Relaxed structures from a DFT study of In on Si's site at the C core of the basal 90° Shockley partial in SiC (P63mc)

They can include metastable forms and reference structures, such as a clean host or a free molecule. Learned potentials proposed many of the starting structures, and made any amorphous part.

The defect in the dipole's cell (C448InSi447, charge +1), relaxed in r2SCAN:
896
Lattice="19.5527 -20.1928 -1.5565 17.7566 20.1928 1.5522 0 0 12.3107" pbc="T T T"
C 8.896 -5.51 -0.071
C 17.574 -17.964 -0.01
Si 19.367 -17.339 -0.005
C 19.451 -15.448 -0.007
Si 15.939 -14.794 -0.009
Si 21.24 -14.82 -0.007
C 15.969 -12.906 -0.01
C 21.282 -12.918 -0.01
Si 14.206 -12.276 -0.011
Si 19.511 -12.286 -0.009
Si 24.849 -12.3 -0.016
C 14.205 -10.405 -0.013
C 19.52 -10.395 -0.01
C 24.863 -10.39 -0.012
Si 12.43 -9.794 -0.015
Si 17.743 -9.766 -0.011
Si 23.082 -9.752 -0.01
Si 28.432 -9.757 -0.014
C 12.415 -7.923 -0.022
C 17.723 -7.875 -0.011
C 23.076 -7.841 -0.008
C 28.442 -7.827 -0.008
Si 8.886 -7.358 -0.038
Si 14.176 -7.293 -0.015
Si 19.491 -7.242 -0.01
Si 24.857 -7.197 -0.007
Si 30.235 -7.206 -0.015
C 14.141 -5.421 -0.014
C 19.44 -5.351 -0.008
C 24.831 -5.284 -0.003
C 30.261 -5.287 -0.019
Si 10.657 -4.901 -0.029
Si 5.412 -4.816 -0.024
Si 15.882 -4.755 -0.009
Si 21.203 -4.707 -0.009
Si 32.082 -4.692 -0.01
Si 26.619 -4.622 0.03
C 10.687 -3.076 -0.029
C 5.494 -2.926 -0.021
C 15.79 -2.865 -0.003
C 21.092 -2.811 -0.011
C 32.162 -2.784 -0.014
Si 14.005 -2.27 -0.002
Si 3.793 -2.238 0.012
Si 19.27 -2.2 -0.007
Si 24.649 -2.123 0.012
Si 30.376 -2.115 -0.027
C 13.811 -0.38 0.016
C 19.064 -0.314 -0.003
C 36.003 -0.303 -0.001
C 26.568 -2.684 0.087
C 4.059 -0.342 0.077
Si 12.01 0.194 0.053
Si 5.925 0.257 0.112
Si 27.183 0.545 0.354
In 9.297 0.243 1.043
C 8.103 -3.009 1.336
Si 8.044 -4.87 1.446
Si 25.069 0.537 1.418
C 20.225 -17.978 1.537
Si 22.034 -17.357 1.543
C 22.115 -15.462 1.534
C 16.803 -15.433 1.53
Si 18.583 -14.806 1.531
Si 23.915 -14.842 1.529
C 13.325 -12.885 1.528
C 18.622 -12.912 1.529
C 23.951 -12.931 1.526
Si 16.856 -12.281 1.528
Si 22.176 -12.291 1.529
C 11.549 -10.414 1.525
C 16.861 -10.4 1.527
C 22.189 -10.39 1.529
C 27.538 -10.399 1.526
Si 9.773 -9.809 1.522
Si 15.086 -9.78 1.527
Si 20.408 -9.76 1.529
Si 25.759 -9.749 1.528
C 9.767 -7.947 1.509
C 15.067 -7.9 1.525
C 20.392 -7.861 1.53
C 25.762 -7.827 1.531
Si 11.533 -7.332 1.523
Si 16.827 -7.26 1.528
Si 22.167 -7.225 1.53
Si 27.549 -7.188 1.536
C 11.517 -5.475 1.526
C 6.266 -5.449 1.513
C 16.778 -5.376 1.53
C 22.121 -5.329 1.531
C 27.557 -5.266 1.547
Si 13.258 -4.808 1.526
Si 18.531 -4.728 1.531
Si 23.893 -4.677 1.534
Si 29.384 -4.659 1.534
C 2.891 -2.867 1.543
C 13.199 -2.932 1.538
C 18.421 -2.835 1.534
C 23.781 -2.781 1.535
C 29.453 -2.759 1.534
Si 6.391 -2.374 1.515
Si 11.432 -2.359 1.52
Si 16.618 -2.221 1.54
Si 21.942 -2.177 1.532
Si 33.115 -2.177 1.53
C 21.702 -0.293 1.529
C 33.351 -0.282 1.507
Si 19.896 0.329 1.539
Si 35.159 0.339 1.53
Si 29.929 0.402 1.52
C 14.377 2.171 1.549
C 19.726 2.22 1.541
C 8.885 2.315 1.459
Si 10.721 2.789 1.53
Si 16.148 2.818 1.545
Si 21.466 2.868 1.54
Si 31.859 2.898 1.545
C 5.242 4.708 1.542
C 10.687 4.688 1.535
C 16.064 4.709 1.543
C 21.395 4.75 1.545
C 31.919 4.779 1.544
Si 7.048 5.333 1.516
Si 12.467 5.325 1.541
Si 17.833 5.354 1.543
Si 28.425 5.46 1.548
C 7.072 7.249 1.531
C 12.444 7.234 1.542
C 17.796 7.249 1.543
C 23.118 7.282 1.546
C 28.425 7.32 1.542
Si 10.653 7.861 1.54
Si 16.01 7.868 1.543
Si 21.339 7.888 1.544
Si 26.65 7.916 1.547
C 10.657 9.779 1.544
C 16.006 9.764 1.545
C 21.328 9.765 1.543
C 26.644 9.774 1.537
Si 14.229 10.402 1.545
Si 19.557 10.396 1.544
Si 24.867 10.382 1.539
C 24.867 12.248 1.534
C 14.252 12.31 1.548
C 19.572 12.287 1.545
Si 16.041 12.929 1.548
Si 21.348 12.898 1.542
C 21.391 14.781 1.543
Si 27.659 -2.103 1.602
C 11.287 -0.524 1.584
C 1.343 -0.315 1.554
C 16.403 -0.335 1.556
Si 3.15 0.309 1.573
Si 14.577 0.276 1.58
C 3.345 2.2 1.557
C 30.082 2.289 1.557
C 24.915 2.383 1.551
Si 5.17 2.809 1.554
Si 26.663 2.997 1.598
C 26.664 4.846 1.572
Si 23.144 5.406 1.55
C 16.096 14.825 1.551
Si 17.893 15.45 1.551
C 18.003 17.348 1.558
Si 16.255 17.994 1.555
C 28.154 -0.242 1.718
C 6.764 -0.535 1.809
C 8.132 -0.598 2.662
Si 8.815 -2.384 2.916
Si 8.884 -7.342 3.042
C 8.88 -5.481 3.016
Si 10.624 -4.844 3.048
Si 24.685 -2.125 3.044
C 30.799 -0.25 3.018
C 24.413 -0.24 3.003
Si 22.551 0.363 3.05
Si 7.913 2.786 3.002
C 17.57 -17.964 3.069
Si 19.363 -17.339 3.074
C 19.448 -15.447 3.071
Si 15.949 -14.781 3.069
Si 21.238 -14.819 3.071
C 15.976 -12.899 3.068
C 21.28 -12.917 3.068
Si 14.208 -12.278 3.069
Si 19.51 -12.286 3.069
Si 24.85 -12.301 3.064
C 14.207 -10.408 3.066
C 19.52 -10.395 3.068
C 24.864 -10.39 3.067
Si 12.433 -9.798 3.063
Si 17.742 -9.768 3.067
Si 23.082 -9.752 3.068
Si 28.433 -9.756 3.067
C 12.421 -7.933 3.058
C 17.722 -7.876 3.067
C 23.076 -7.841 3.069
C 28.442 -7.826 3.075
Si 14.178 -7.292 3.063
Si 19.49 -7.242 3.069
Si 24.858 -7.199 3.07
Si 30.235 -7.206 3.077
C 14.142 -5.419 3.065
C 19.439 -5.353 3.07
C 24.833 -5.287 3.07
C 30.263 -5.287 3.085
Si 5.416 -4.816 3.064
Si 15.88 -4.752 3.07
Si 21.202 -4.709 3.07
Si 32.088 -4.699 3.076
Si 26.622 -4.625 3.075
C 10.582 -2.955 3.054
C 5.506 -2.933 3.07
C 15.781 -2.858 3.077
C 21.087 -2.815 3.071
C 32.179 -2.8 3.081
C 26.574 -2.688 3.076
Si 13.99 -2.257 3.081
Si 3.79 -2.244 3.081
Si 19.268 -2.201 3.074
Si 30.408 -2.12 3.072
C 13.719 -0.372 3.141
C 3.971 -0.343 3.114
C 19.057 -0.316 3.073
C 35.996 -0.301 3.078
Si 0.501 0.324 3.096
Si 17.252 0.309 3.084
Si 32.559 0.367 3.057
C 11.643 2.11 3.082
C 6.053 2.152 3.084
C 17.07 2.202 3.08
C 22.356 2.247 3.08
C 32.705 2.256 3.079
C 27.526 2.375 3.145
Si 13.441 2.775 3.086
Si 18.823 2.843 3.078
Si 24.068 2.933 3.101
Si 34.484 2.873 3.08
Si 29.278 3.001 3.091
C 7.934 4.691 3.053
C 13.371 4.678 3.081
C 18.739 4.729 3.081
C 24.03 4.8 3.099
C 29.298 4.849 3.083
Si 9.751 5.297 3.072
Si 15.152 5.332 3.083
Si 20.497 5.375 3.082
Si 25.781 5.447 3.105
Si 31.07 5.437 3.083
C 9.755 7.223 3.079
C 15.12 7.237 3.083
C 20.462 7.262 3.082
C 25.769 7.31 3.089
Si 7.974 7.875 3.075
Si 13.332 7.863 3.083
Si 18.681 7.878 3.082
Si 23.992 7.905 3.085
Si 29.31 7.919 3.082
C 13.332 9.77 3.085
C 18.671 9.765 3.082
C 23.983 9.769 3.079
Si 11.553 10.421 3.083
Si 16.898 10.399 3.083
Si 22.211 10.392 3.081
C 11.569 12.346 3.087
C 16.919 12.298 3.086
C 22.22 12.273 3.08
Si 18.701 12.918 3.085
Si 23.995 12.871 3.072
Si 13.367 12.951 3.086
C 18.755 14.809 3.088
C 13.412 14.853 3.087
Si 20.541 15.429 3.085
Si 15.223 15.466 3.089
C 15.326 17.367 3.091
Si 18.912 17.98 3.097
Si 11.824 0.2 3.17
Si 5.754 0.269 3.18
Si 27.864 0.57 3.43
Si 8.305 0.243 4.362
C 8.056 -3.019 4.505
Si 29.981 0.542 4.489
C 8.773 2.102 4.518
C 20.223 -17.977 4.612
Si 22.03 -17.355 4.619
C 22.112 -15.46 4.61
C 16.801 -15.435 4.608
Si 18.582 -14.808 4.61
Si 23.912 -14.841 4.605
C 13.322 -12.891 4.607
C 18.621 -12.913 4.608
C 23.948 -12.931 4.603
Si 16.856 -12.281 4.608
Si 22.175 -12.291 4.606
C 11.55 -10.413 4.602
C 16.86 -10.4 4.607
C 22.189 -10.391 4.607
C 27.539 -10.401 4.603
Si 9.773 -9.809 4.597
Si 15.086 -9.778 4.605
Si 20.408 -9.76 4.607
Si 25.759 -9.749 4.606
C 9.767 -7.947 4.581
C 15.066 -7.897 4.604
C 20.394 -7.859 4.607
C 25.761 -7.826 4.609
Si 11.532 -7.328 4.588
Si 16.826 -7.259 4.606
Si 22.17 -7.222 4.608
Si 27.544 -7.179 4.614
C 6.257 -5.465 4.597
C 11.512 -5.466 4.581
C 16.777 -5.374 4.608
C 22.129 -5.324 4.608
C 27.535 -5.242 4.625
Si 8.023 -4.876 4.559
Si 13.253 -4.804 4.6
Si 18.53 -4.728 4.609
Si 23.905 -4.67 4.607
Si 29.339 -4.61 4.61
C 2.892 -2.863 4.62
C 13.188 -2.924 4.609
C 18.419 -2.835 4.612
C 23.815 -2.765 4.6
C 29.336 -2.631 4.607
Si 11.419 -2.372 4.62
Si 6.377 -2.297 4.618
Si 16.618 -2.219 4.615
Si 21.955 -2.175 4.603
Si 33.127 -2.177 4.611
C 1.353 -0.316 4.644
C 16.417 -0.333 4.623
C 21.706 -0.293 4.583
C 33.354 -0.283 4.608
Si 14.604 0.283 4.638
Si 19.897 0.329 4.603
Si 35.158 0.339 4.619
Si 25.117 0.393 4.595
C 3.357 2.194 4.643
C 14.395 2.178 4.62
C 19.722 2.22 4.616
C 24.958 2.286 4.631
C 30.136 2.387 4.622
Si 10.674 2.683 4.601
Si 5.188 2.797 4.644
Si 16.158 2.823 4.619
Si 21.461 2.868 4.617
Si 31.892 2.939 4.62
C 10.648 4.622 4.612
C 5.247 4.701 4.626
C 16.07 4.713 4.62
C 21.393 4.751 4.621
C 26.662 4.833 4.647
C 31.937 4.807 4.62
Si 7.052 5.324 4.604
Si 12.447 5.295 4.617
Si 17.837 5.356 4.62
Si 23.138 5.418 4.626
Si 28.425 5.45 4.631
C 7.073 7.243 4.614
C 12.433 7.217 4.619
C 17.798 7.251 4.621
C 23.114 7.29 4.623
C 28.425 7.314 4.623
Si 10.651 7.86 4.618
Si 16.012 7.869 4.621
Si 21.337 7.891 4.621
Si 26.65 7.915 4.625
C 10.657 9.779 4.622
C 16.006 9.765 4.622
C 21.327 9.767 4.619
C 26.643 9.772 4.615
Si 14.23 10.405 4.622
Si 19.557 10.397 4.621
Si 24.868 10.385 4.616
C 14.252 12.313 4.624
C 19.572 12.288 4.623
C 24.868 12.254 4.611
Si 16.041 12.93 4.624
Si 21.348 12.899 4.62
C 16.096 14.826 4.627
C 21.393 14.782 4.621
Si 17.893 15.451 4.627
C 18.003 17.351 4.634
Si 16.253 17.994 4.632
Si 27.386 -2.074 4.668
C 6.559 -0.393 4.729
Si 3.171 0.303 4.675
Si 26.666 2.978 4.672
C 11.023 -0.54 4.824
C 26.896 -0.235 4.781
C 9.482 -0.553 5.518
Si 8.976 -2.389 5.973
C 17.573 -17.965 6.145
C 19.45 -15.448 6.149
Si 15.939 -14.794 6.146
Si 21.238 -14.82 6.149
C 15.969 -12.906 6.145
C 21.28 -12.918 6.146
Si 14.206 -12.276 6.144
Si 19.51 -12.286 6.146
Si 24.849 -12.303 6.14
C 14.205 -10.406 6.142
C 19.52 -10.395 6.145
C 24.864 -10.392 6.144
Si 12.43 -9.793 6.14
Si 17.743 -9.766 6.145
Si 23.083 -9.753 6.145
Si 28.434 -9.756 6.142
C 12.415 -7.922 6.134
C 17.724 -7.875 6.144
C 23.077 -7.842 6.147
C 28.443 -7.826 6.148
Si 8.885 -7.357 6.119
Si 14.174 -7.287 6.141
Si 19.491 -7.241 6.146
Si 24.858 -7.198 6.148
Si 30.236 -7.206 6.14
C 8.893 -5.509 6.092
C 14.135 -5.411 6.144
C 19.441 -5.351 6.147
C 30.261 -5.286 6.136
Si 10.648 -4.892 6.133
Si 5.408 -4.815 6.134
Si 15.879 -4.751 6.146
Si 21.204 -4.707 6.146
Si 32.083 -4.691 6.145
C 10.655 -3.06 6.142
C 5.484 -2.93 6.136
C 21.093 -2.811 6.144
C 32.162 -2.784 6.141
Si 19.272 -2.199 6.148
Si 30.376 -2.115 6.129
C 24.255 -0.26 6.106
C 30.641 -0.22 6.083
Si 22.495 0.356 6.132
Si 32.501 0.374 6.128
C 11.685 2.119 6.141
Si 7.942 2.739 6.108
C 7.949 4.659 6.135
Si 9.755 5.287 6.149
Si 19.366 -17.34 6.151
C 24.831 -5.284 6.153
Si 26.62 -4.622 6.185
C 15.78 -2.86 6.153
C 26.568 -2.684 6.243
Si 13.993 -2.258 6.154
Si 3.786 -2.237 6.17
Si 24.65 -2.123 6.167
C 13.789 -0.37 6.177
C 4.033 -0.343 6.236
C 19.066 -0.313 6.151
C 36.003 -0.303 6.154
Si 11.991 0.224 6.215
Si 0.495 0.324 6.173
Si 17.25 0.311 6.163
C 6.085 2.151 6.197
C 17.069 2.203 6.161
C 22.348 2.247 6.152
C 32.695 2.256 6.157
C 27.514 2.355 6.223
Si 13.462 2.792 6.152
Si 18.823 2.842 6.158
Si 24.065 2.937 6.152
Si 34.481 2.87 6.161
Si 29.269 2.953 6.176
C 13.379 4.687 6.156
C 18.74 4.729 6.159
C 24.028 4.802 6.159
C 29.292 4.82 6.168
Si 15.156 5.337 6.157
Si 20.498 5.374 6.16
Si 25.78 5.445 6.179
Si 31.063 5.427 6.161
C 9.756 7.216 6.155
C 15.122 7.24 6.159
C 20.462 7.262 6.16
C 25.769 7.309 6.166
Si 7.975 7.873 6.153
Si 13.332 7.859 6.157
Si 18.681 7.878 6.16
Si 23.992 7.904 6.162
Si 29.31 7.92 6.159
C 13.333 9.766 6.159
C 18.672 9.765 6.16
C 23.983 9.769 6.156
Si 11.556 10.416 6.161
Si 16.898 10.399 6.161
Si 22.21 10.39 6.158
C 11.575 12.335 6.165
C 16.919 12.298 6.163
C 22.217 12.269 6.158
Si 13.37 12.948 6.165
Si 18.701 12.919 6.162
Si 23.991 12.864 6.152
C 13.418 14.85 6.168
C 18.755 14.81 6.165
Si 20.541 15.431 6.163
Si 15.226 15.465 6.167
C 15.333 17.365 6.171
Si 18.913 17.98 6.176
Si 5.899 0.252 6.305
Si 27.184 0.545 6.509
Si 9.41 0.208 7.348
C 8.072 -3.026 7.516
Si 8.032 -4.877 7.611
Si 25.069 0.537 7.574
C 8.965 2.104 7.575
C 20.224 -17.979 7.693
Si 22.032 -17.357 7.698
C 22.113 -15.462 7.689
C 16.803 -15.433 7.685
Si 18.582 -14.806 7.686
Si 23.912 -14.844 7.683
C 13.325 -12.886 7.684
C 18.621 -12.912 7.685
C 23.949 -12.932 7.681
Si 16.856 -12.281 7.683
Si 22.175 -12.291 7.684
C 11.55 -10.415 7.68
C 16.86 -10.4 7.682
C 22.189 -10.391 7.684
C 27.54 -10.4 7.679
Si 9.774 -9.811 7.677
Si 15.086 -9.779 7.681
Si 20.408 -9.761 7.684
Si 25.759 -9.75 7.682
C 9.768 -7.95 7.663
C 15.067 -7.899 7.678
C 20.393 -7.861 7.685
C 25.762 -7.827 7.686
Si 11.533 -7.329 7.678
Si 16.827 -7.259 7.682
Si 22.168 -7.225 7.685
Si 27.549 -7.188 7.691
C 6.258 -5.457 7.67
C 11.513 -5.47 7.68
C 16.779 -5.374 7.683
C 22.122 -5.329 7.686
C 27.557 -5.266 7.702
Si 13.246 -4.792 7.681
Si 18.531 -4.728 7.685
Si 23.893 -4.678 7.689
Si 29.384 -4.659 7.689
C 2.885 -2.87 7.699
C 13.174 -2.902 7.692
C 18.422 -2.834 7.687
C 23.782 -2.781 7.69
C 29.453 -2.758 7.689
Si 6.369 -2.361 7.677
Si 11.4 -2.317 7.676
Si 16.619 -2.219 7.691
Si 21.943 -2.177 7.687
Si 33.116 -2.177 7.685
C 11.159 -0.426 7.738
C 1.336 -0.316 7.714
C 16.406 -0.333 7.707
C 21.703 -0.293 7.684
C 33.351 -0.282 7.663
Si 3.142 0.306 7.734
Si 14.584 0.282 7.729
Si 19.898 0.329 7.693
Si 35.159 0.338 7.686
Si 29.929 0.402 7.675
C 3.344 2.198 7.715
C 14.383 2.176 7.703
C 19.726 2.22 7.696
C 30.082 2.289 7.712
C 24.915 2.383 7.707
Si 5.173 2.805 7.711
Si 10.753 2.758 7.674
Si 16.152 2.821 7.7
Si 21.466 2.868 7.695
Si 31.859 2.898 7.7
C 5.242 4.706 7.699
C 10.685 4.663 7.689
C 16.066 4.712 7.698
C 21.395 4.75 7.7
C 26.664 4.846 7.727
C 31.919 4.779 7.699
Si 7.051 5.319 7.671
Si 12.467 5.316 7.696
Si 17.835 5.355 7.698
Si 23.144 5.406 7.705
Si 28.425 5.46 7.703
C 7.073 7.24 7.686
C 12.442 7.228 7.697
C 17.797 7.25 7.698
C 23.118 7.282 7.701
C 28.425 7.32 7.698
Si 10.653 7.856 7.696
Si 16.011 7.869 7.699
Si 21.34 7.888 7.699
Si 26.65 7.916 7.702
C 10.658 9.776 7.699
C 16.006 9.765 7.7
C 21.328 9.765 7.697
C 26.643 9.774 7.692
Si 14.229 10.402 7.7
Si 19.557 10.396 7.699
Si 24.867 10.382 7.694
C 24.867 12.249 7.689
C 14.252 12.31 7.703
C 19.571 12.287 7.7
Si 16.041 12.929 7.703
Si 21.347 12.898 7.698
C 16.096 14.825 7.706
C 21.388 14.78 7.699
Si 17.893 15.45 7.706
C 18.003 17.348 7.712
Si 16.255 17.993 7.71
Si 27.659 -2.103 7.757
Si 26.663 2.997 7.754
C 6.718 -0.52 7.903
C 28.154 -0.242 7.873
C 8.234 -0.516 8.576
Si 8.808 -2.347 9.064
Si 7.937 2.73 9.138
C 17.569 -17.964 9.225
Si 19.363 -17.338 9.229
C 19.448 -15.447 9.226
Si 15.949 -14.781 9.225
Si 21.237 -14.818 9.226
C 15.976 -12.899 9.224
C 21.279 -12.917 9.223
Si 14.208 -12.278 9.223
Si 19.509 -12.286 9.224
Si 24.85 -12.301 9.215
C 14.208 -10.408 9.221
C 19.52 -10.395 9.223
C 24.864 -10.39 9.221
Si 12.433 -9.799 9.218
Si 17.742 -9.768 9.222
Si 23.082 -9.752 9.223
Si 28.433 -9.756 9.221
C 12.422 -7.933 9.21
C 17.722 -7.876 9.222
C 23.076 -7.841 9.224
C 28.442 -7.826 9.23
Si 8.885 -7.348 9.196
Si 14.178 -7.29 9.214
Si 19.49 -7.242 9.223
Si 24.858 -7.199 9.225
Si 30.236 -7.206 9.232
C 8.882 -5.492 9.168
C 14.142 -5.416 9.212
C 19.439 -5.353 9.225
C 24.833 -5.287 9.225
C 30.263 -5.287 9.24
Si 5.409 -4.821 9.219
Si 10.62 -4.838 9.199
Si 15.881 -4.751 9.222
Si 21.202 -4.709 9.225
Si 32.088 -4.699 9.231
Si 26.622 -4.625 9.23
C 5.492 -2.941 9.227
C 10.577 -2.946 9.203
C 15.786 -2.858 9.226
C 21.088 -2.815 9.225
C 32.179 -2.8 9.236
C 26.574 -2.688 9.231
Si 13.998 -2.255 9.231
Si 3.783 -2.248 9.238
Si 19.269 -2.201 9.227
Si 24.685 -2.125 9.2
Si 30.408 -2.12 9.227
C 19.058 -0.316 9.227
C 30.799 -0.25 9.174
C 35.995 -0.302 9.236
C 24.413 -0.24 9.158
Si 17.254 0.31 9.237
Si 22.551 0.363 9.205
Si 32.559 0.367 9.213
C 6.062 2.133 9.232
C 11.663 2.113 9.242
C 17.07 2.203 9.237
C 22.355 2.247 9.236
C 32.705 2.256 9.235
Si 13.451 2.78 9.245
Si 18.823 2.844 9.234
Si 34.484 2.873 9.235
Si 29.278 3.001 9.246
C 7.947 4.654 9.186
C 13.375 4.68 9.237
C 18.74 4.73 9.236
C 29.298 4.848 9.238
Si 9.755 5.283 9.224
Si 15.154 5.334 9.238
Si 20.497 5.375 9.238
Si 31.07 5.437 9.238
C 9.755 7.213 9.233
C 15.12 7.238 9.238
C 20.462 7.262 9.238
C 25.769 7.31 9.245
Si 7.975 7.873 9.226
Si 13.331 7.86 9.238
Si 18.681 7.878 9.237
Si 23.992 7.904 9.24
Si 29.31 7.918 9.237
C 13.331 9.768 9.24
C 18.671 9.765 9.238
C 23.983 9.768 9.234
Si 11.553 10.42 9.238
Si 16.898 10.398 9.239
Si 22.21 10.39 9.236
C 11.569 12.346 9.242
C 16.918 12.297 9.241
C 22.217 12.27 9.235
Si 18.699 12.917 9.24
Si 23.991 12.867 9.228
Si 13.367 12.951 9.241
C 18.753 14.808 9.243
C 13.412 14.853 9.242
Si 20.538 15.427 9.241
Si 15.223 15.466 9.244
C 15.326 17.367 9.246
C 13.728 -0.372 9.279
C 3.969 -0.349 9.275
Si 5.764 0.238 9.309
Si 11.861 0.206 9.32
Si 0.499 0.323 9.255
C 27.526 2.375 9.301
Si 24.068 2.933 9.257
C 24.03 4.8 9.255
Si 25.781 5.447 9.261
Si 18.909 17.979 9.254
Si 27.863 0.569 9.585
Si 8.352 0.211 10.373
C 8.042 -3.046 10.628
Si 29.981 0.542 10.644
C 9.768 -7.95 10.736
Si 11.533 -7.33 10.74
C 11.517 -5.469 10.728
Si 8.017 -4.89 10.7
C 21.705 -0.294 10.739
C 8.784 2.092 10.674
Si 7.052 5.322 10.739
C 20.224 -17.976 10.767
Si 22.031 -17.354 10.771
C 22.114 -15.46 10.763
C 16.802 -15.435 10.764
Si 18.582 -14.807 10.766
Si 23.914 -14.841 10.757
C 13.322 -12.891 10.763
C 18.622 -12.913 10.764
C 23.95 -12.931 10.756
Si 16.857 -12.281 10.763
Si 22.176 -12.291 10.761
C 11.55 -10.414 10.757
C 16.861 -10.4 10.762
C 22.19 -10.391 10.762
C 27.537 -10.401 10.757
Si 9.774 -9.811 10.752
Si 15.086 -9.778 10.759
Si 20.408 -9.76 10.762
Si 25.759 -9.749 10.76
C 15.066 -7.898 10.756
C 20.394 -7.859 10.762
C 25.761 -7.825 10.764
Si 16.827 -7.259 10.76
Si 22.17 -7.222 10.763
Si 27.544 -7.179 10.769
C 6.252 -5.474 10.75
C 16.778 -5.375 10.761
C 22.128 -5.323 10.764
C 27.535 -5.242 10.781
Si 13.262 -4.814 10.752
Si 18.53 -4.729 10.763
Si 23.904 -4.67 10.763
Si 29.339 -4.61 10.766
C 2.891 -2.864 10.78
C 13.215 -2.941 10.757
C 18.421 -2.836 10.766
C 23.815 -2.765 10.755
C 29.336 -2.631 10.762
Si 11.458 -2.388 10.757
Si 6.383 -2.31 10.76
Si 16.621 -2.221 10.768
Si 21.954 -2.175 10.759
Si 33.127 -2.177 10.767
Si 27.386 -2.074 10.824
C 1.355 -0.316 10.803
C 16.42 -0.335 10.774
C 33.353 -0.283 10.764
Si 3.175 0.302 10.827
Si 14.609 0.281 10.787
Si 19.895 0.329 10.758
Si 35.157 0.339 10.776
Si 25.117 0.393 10.75
C 3.359 2.193 10.795
C 14.392 2.175 10.78
C 19.721 2.219 10.772
C 24.958 2.286 10.786
C 30.135 2.387 10.778
Si 10.677 2.679 10.757
Si 5.192 2.79 10.787
Si 16.156 2.822 10.777
Si 21.46 2.868 10.772
Si 31.892 2.939 10.776
Si 26.666 2.978 10.827
C 10.649 4.62 10.77
C 5.248 4.696 10.775
C 16.069 4.712 10.775
C 21.393 4.751 10.776
C 26.662 4.833 10.802
C 31.937 4.806 10.776
Si 12.447 5.294 10.774
Si 17.836 5.355 10.776
Si 23.138 5.417 10.782
Si 28.425 5.449 10.786
C 7.073 7.243 10.757
C 12.433 7.217 10.775
C 17.798 7.25 10.776
C 23.114 7.289 10.779
C 28.425 7.313 10.778
Si 10.651 7.859 10.771
Si 16.011 7.869 10.776
Si 21.337 7.89 10.777
Si 26.651 7.914 10.78
C 10.657 9.778 10.775
C 16.006 9.765 10.777
C 21.326 9.766 10.775
C 26.644 9.771 10.77
Si 14.229 10.405 10.777
Si 19.556 10.396 10.777
Si 24.868 10.382 10.771
C 14.251 12.313 10.779
C 19.57 12.286 10.778
C 24.868 12.25 10.766
Si 16.041 12.93 10.78
Si 21.346 12.897 10.775
C 16.095 14.826 10.782
C 21.387 14.778 10.777
Si 17.892 15.45 10.783
C 18.002 17.35 10.791
Si 16.252 17.994 10.788
C 11.102 -0.563 10.921
C 6.619 -0.412 10.853
C 26.896 -0.235 10.937
C 9.572 -0.687 11.352
Si 9.018 -2.41 12.044
C 30.641 -0.22 12.238
C 24.254 -0.26 12.261
Si 0.496 0.325 12.328
Si 17.246 0.308 12.319
Si 22.495 0.356 12.288
Si 32.501 0.374 12.284
C 11.66 2.104 12.311
C 6.085 2.151 12.348
C 17.067 2.201 12.317
C 22.348 2.247 12.308
C 32.695 2.256 12.313
Si 7.924 2.789 12.252
Si 13.449 2.784 12.313
Si 18.822 2.841 12.314
Si 24.065 2.937 12.308
Si 34.48 2.87 12.316
Si 29.269 2.953 12.332
C 7.937 4.696 12.27
C 13.374 4.683 12.313
C 18.739 4.728 12.315
C 24.028 4.801 12.314
C 29.292 4.82 12.324
Si 9.752 5.298 12.301
Si 15.154 5.334 12.312
Si 20.497 5.373 12.316
Si 25.78 5.445 12.334
Si 31.063 5.427 12.316
C 9.756 7.223 12.309
C 15.121 7.238 12.314
C 20.462 7.261 12.316
C 25.769 7.308 12.321
Si 7.974 7.873 12.303
Si 13.333 7.861 12.312
Si 18.68 7.877 12.316
Si 23.992 7.904 12.318
Si 29.31 7.919 12.314
C 13.333 9.768 12.314
C 18.671 9.765 12.316
C 23.983 9.768 12.312
Si 11.555 10.416 12.315
Si 16.897 10.398 12.317
Si 22.209 10.388 12.314
C 11.575 12.335 12.319
C 16.918 12.298 12.319
C 22.215 12.266 12.313
Si 13.37 12.948 12.32
Si 18.7 12.918 12.318
Si 23.989 12.858 12.306
C 13.418 14.849 12.324
C 18.754 14.81 12.321
Si 20.54 15.43 12.319
Si 15.226 15.465 12.323
C 15.332 17.365 12.327
Si 18.913 17.98 12.334
C 27.515 2.355 12.378
